Relaxed structures: P41212 TeO2(101) on P4/nmm LaOBr(001)

2 cells of TeO2(101) on 5 of LaOBr(001), with [010] along [120]; the film is strained by +3.2% and −3.0% in the plane and +0.5% along its normal. The learned potential PET-MAD placed the film on the substrate, for up to three pairs of terminations. DFT then relaxed up to 6 Å on each side of the interface, with the rest of the substrate held and the rest of the film rigid, and the same atoms of each slab alone.

The interface (30 Br, 30 La, 110 O and 40 Te atoms), relaxed in r2SCAN+rVV10:
210
Lattice="4.1433 8.2866 0 -8.2866 4.1433 0 0 0 56" pbc="T T F"
Br -6.216 4.146 7.053
Br -2.073 4.146 7.053
Br 2.07 4.146 7.053
Br -2.073 8.29 7.053
Br 2.07 8.29 7.053
La -4.14 2.072 8.641
La 0.003 2.072 8.641
La -4.14 6.215 8.641
La 0.003 6.215 8.641
La -4.14 10.358 8.641
O -2.067 2.072 9.836
O -8.28 4.145 9.838
O -4.136 4.145 9.838
O 0.007 4.145 9.838
O -6.21 6.216 9.836
O -2.067 6.216 9.836
O 2.076 6.216 9.836
O -4.136 8.289 9.838
O 0.007 8.289 9.838
O -2.067 10.359 9.836
La -6.214 4.146 11.039
La -2.071 4.146 11.039
La 2.073 4.146 11.039
La -2.07 8.289 11.039
La 2.073 8.289 11.039
Br -4.143 2.072 12.53
Br 0 2.072 12.53
Br -4.143 6.215 12.53
Br 0 6.215 12.53
Br -4.143 10.358 12.53
Br -6.215 4.143 14.555
Br -2.072 4.143 14.555
Br 2.072 4.143 14.555
Br -2.072 8.287 14.555
Br 2.072 8.287 14.555
La -4.143 2.072 16.049
La 0 2.072 16.049
La -4.143 6.215 16.049
La 0 6.215 16.049
La -4.143 10.358 16.049
O 0 0 17.243
O -2.072 2.072 17.243
O -4.143 4.143 17.243
O 0 4.143 17.243
O -6.215 6.215 17.243
O -2.072 6.215 17.243
O 2.072 6.215 17.243
O -4.143 8.287 17.243
O 0 8.287 17.243
O -2.072 10.358 17.243
La -6.215 4.143 18.438
La -2.072 4.143 18.438
La 2.072 4.143 18.438
La -2.072 8.287 18.438
La 2.072 8.287 18.438
Br -4.143 2.072 19.931
Br 0 2.072 19.931
Br -4.143 6.215 19.931
Br 0 6.215 19.931
Br -4.143 10.358 19.931
Br -6.215 4.143 21.956
Br -2.072 4.143 21.956
Br 2.072 4.143 21.956
Br -2.072 8.287 21.956
Br 2.072 8.287 21.956
La -4.142 2.072 23.446
La -0.004 2.058 23.448
La -4.142 6.214 23.437
La 0.002 6.212 23.436
La -4.139 10.364 23.449
O -2.068 2.07 24.648
O -4.14 4.145 24.628
O -0.002 4.135 24.636
O -6.217 6.209 24.636
O -2.068 6.21 24.631
O 2.072 6.216 24.63
O -4.14 8.282 24.632
O 0.002 8.283 24.623
O -2.073 10.357 24.635
O -0.002 0 24.659
La -6.198 4.138 25.838
La -2.074 4.147 25.83
La 2.069 4.141 25.801
La -2.059 8.274 25.824
La 2.051 8.287 25.843
Br 0.013 2.092 27.413
Br -4.138 6.183 27.372
Br 0.026 6.247 27.378
Br -4.151 10.312 27.356
Br -0.025 10.355 27.353
O -6.276 4.25 29.823
Te -8.168 4.17 30.043
O -4.197 8.237 30.013
Te -6.109 8.31 30.037
O 1.872 8.667 29.97
O -0.086 4.384 30.121
O -1.983 6.66 30.418
O -4.191 2.57 30.54
Te -4.367 4.423 30.773
Te -2.275 8.499 30.752
O 2.075 5.734 31.061
O -0.059 1.519 31.17
O -6.036 7.065 31.517
Te 1.203 9.451 31.503
O -3.847 11.185 31.519
Te -0.839 5.293 31.56
O -2.509 4.4 31.762
O -0.438 8.515 31.756
O -5.178 4.436 32.478
O -3.02 8.516 32.495
O 1.875 7.767 32.747
Te 0.979 2.225 32.809
O -0.258 3.615 32.831
Te 3.101 6.379 32.763
Te -5.47 2.862 33.946
Te -3.389 7.004 33.948
O -3.614 2.6 34.043
O -1.534 6.709 34.069
O -6.178 7.591 34.114
O -4.106 11.725 34.114
O -1.11 1.694 34.617
O 0.977 5.843 34.608
Te -1.856 3.418 34.935
Te 0.216 7.553 34.934
O -5.785 4.327 35.081
O -3.714 8.471 35.081
O -3.438 5.804 35.669
O -1.367 9.947 35.669
Te 1.704 4.267 35.773
Te 3.775 8.411 35.773
O -0.102 3.785 36.117
O 1.97 7.928 36.117
O -2.707 3.199 36.605
O -6.224 6.429 36.615
O -0.636 7.342 36.605
O -4.153 10.572 36.615
Te -4.841 5.146 36.78
Te -2.769 9.289 36.78
Te -3.09 1.657 38.032
Te -1.019 5.8 38.032
O -1.204 1.435 38.124
O 0.868 5.578 38.124
O -3.889 6.439 38.168
O -1.817 10.582 38.168
O -7.007 4.688 38.701
O -4.935 8.832 38.701
Te 0.518 2.265 39.029
Te 2.59 6.408 39.029
O -3.439 3.155 39.146
O -1.368 7.298 39.146
O -1.093 4.631 39.735
O 0.979 8.774 39.735
Te -4.237 7.238 39.838
Te -2.165 11.381 39.838
O -6.043 6.755 40.183
O -3.971 10.898 40.183
O -0.361 2.026 40.671
O -3.878 5.256 40.681
O 1.71 6.169 40.671
O -1.807 9.399 40.681
Te -2.495 3.973 40.846
Te -0.424 8.116 40.846
Te -0.744 0.484 42.097
Te 1.327 4.628 42.097
O -7.145 4.405 42.19
O -1.543 5.266 42.233
O -5.073 8.549 42.19
O 0.529 9.409 42.233
O -4.661 3.515 42.767
O -2.589 7.659 42.767
Te -5.423 5.235 43.094
Te -3.351 9.379 43.094
O -1.093 1.982 43.212
O 0.978 6.125 43.212
O 1.253 3.458 43.801
O 3.325 7.601 43.801
Te -1.891 6.065 43.904
Te 0.181 10.208 43.904
O -3.708 5.617 44.265
O -1.637 9.76 44.265
O -6.344 5.046 44.739
O -4.272 9.189 44.739
O -1.482 4.1 44.763
O 0.59 8.243 44.763
Te -0.137 2.808 44.927
Te 1.935 6.951 44.927
O -4.735 3.335 46.063
Te -6.595 3.437 46.121
O -2.664 7.479 46.063
Te -4.524 7.58 46.121
O 0.894 3.991 46.396
O 2.966 8.134 46.396
O -2.856 1.883 47.181
O -0.784 6.026 47.181
Te -3.019 3.773 47.325
Te -0.948 7.917 47.325
O -6.793 4.931 47.362
O -4.721 9.074 47.362
O -4.376 6.357 47.792
O -2.304 10.501 47.792
Te 0.415 4.564 48.148
Te 2.486 8.708 48.148
O -1.194 3.6 48.41
O 0.877 7.744 48.41
O -4.171 3.911 48.799
O -2.1 8.054 48.799
Te -5.7 5.53 48.87
Te -3.629 9.673 48.87
O 1.469 2.962 48.974
O 3.54 7.105 48.974

The strained slab of P41212 TeO2(101) alone (80 O and 40 Te atoms), relaxed in r2SCAN+rVV10:
120
Lattice="4.1433 8.2866 0 -8.2866 4.1433 0 0 0 33.6" pbc="T T F"
O -6.258 4.209 7.274
O -4.186 8.351 7.274
Te -8.178 4.199 7.389
O -0.071 4.467 7.44
Te -6.106 8.343 7.389
O 2.001 8.61 7.44
O -4.093 2.546 7.814
O -2.022 6.689 7.814
Te -4.353 4.39 8.103
Te -2.282 8.533 8.103
O -0.003 1.599 8.454
O 2.069 5.742 8.454
Te -0.839 5.317 8.909
O -5.966 7.1 8.876
Te 1.233 9.46 8.909
O -3.894 11.243 8.876
O -2.483 4.392 9.109
O -0.411 8.536 9.109
O -5.114 4.4 9.836
O -3.043 8.544 9.836
Te 1.024 2.252 10.14
Te 3.096 6.395 10.14
O -0.21 3.639 10.169
O 1.862 7.782 10.169
Te -5.438 2.871 11.315
Te -3.366 7.015 11.315
O -3.583 2.596 11.426
O -1.511 6.739 11.426
O -6.154 7.591 11.482
O -4.083 11.735 11.482
O -1.071 1.708 11.981
O 1.001 5.851 11.982
Te -1.825 3.425 12.305
Te 0.247 7.568 12.305
O -5.754 4.337 12.45
O -3.683 8.48 12.45
O -3.408 5.814 13.038
O -1.336 9.957 13.038
Te 1.734 4.277 13.142
Te 3.806 8.42 13.142
O -0.071 3.794 13.486
O 2.001 7.937 13.486
O -2.676 3.208 13.974
O -6.193 6.438 13.984
O -0.605 7.352 13.974
O -4.122 10.581 13.984
Te -4.81 5.155 14.149
Te -2.739 9.299 14.149
Te -3.059 1.667 15.401
Te -0.988 5.81 15.401
O -1.173 1.444 15.493
O 0.898 5.588 15.493
O -3.858 6.448 15.537
O -1.786 10.591 15.537
O -6.976 4.698 16.07
O -4.904 8.841 16.07
Te 0.549 2.275 16.398
Te 2.62 6.418 16.398
O -3.408 3.164 16.515
O -1.337 7.307 16.515
O -1.062 4.641 17.104
O 1.01 8.784 17.104
Te -4.206 7.247 17.207
Te -2.135 11.39 17.207
O -6.012 6.764 17.552
O -3.94 10.908 17.552
O -0.33 2.035 18.04
O -3.847 5.265 18.05
O 1.741 6.179 18.04
O -1.776 9.409 18.05
Te -2.464 3.982 18.214
Te -0.393 8.126 18.214
Te -0.714 0.494 19.466
Te 1.358 4.637 19.466
O -7.114 4.415 19.558
O -1.512 5.275 19.602
O -5.042 8.558 19.558
O 0.56 9.418 19.602
O -4.63 3.525 20.136
O -2.558 7.668 20.136
Te -5.392 5.245 20.463
Te -3.32 9.388 20.463
O -1.063 1.991 20.581
O 1.009 6.134 20.581
O 1.284 3.467 21.169
O 3.356 7.611 21.169
Te -1.86 6.074 21.273
Te 0.211 10.217 21.273
O -3.677 5.626 21.634
O -1.606 9.769 21.634
O -1.451 4.109 22.132
O -6.313 5.055 22.107
O 0.621 8.252 22.132
O -4.241 9.198 22.107
Te -0.106 2.817 22.296
Te 1.966 6.96 22.296
O -4.705 3.345 23.432
O -2.633 7.488 23.432
Te -6.564 3.447 23.49
Te -4.493 7.59 23.49
O 0.925 4 23.765
O 2.996 8.143 23.765
O -2.825 1.892 24.55
O -0.753 6.035 24.55
Te -2.988 3.783 24.694
O -6.762 4.94 24.731
Te -0.917 7.926 24.694
O -4.69 9.084 24.731
O -4.345 6.367 25.161
O -2.274 10.51 25.161
Te 0.446 4.574 25.517
Te 2.517 8.717 25.517
O -1.163 3.61 25.779
O 0.908 7.753 25.779
O -4.14 3.92 26.168
Te -5.67 5.539 26.239
O -2.069 8.064 26.168
Te -3.598 9.683 26.239
O -6.787 7.115 26.343
O -4.715 11.258 26.343
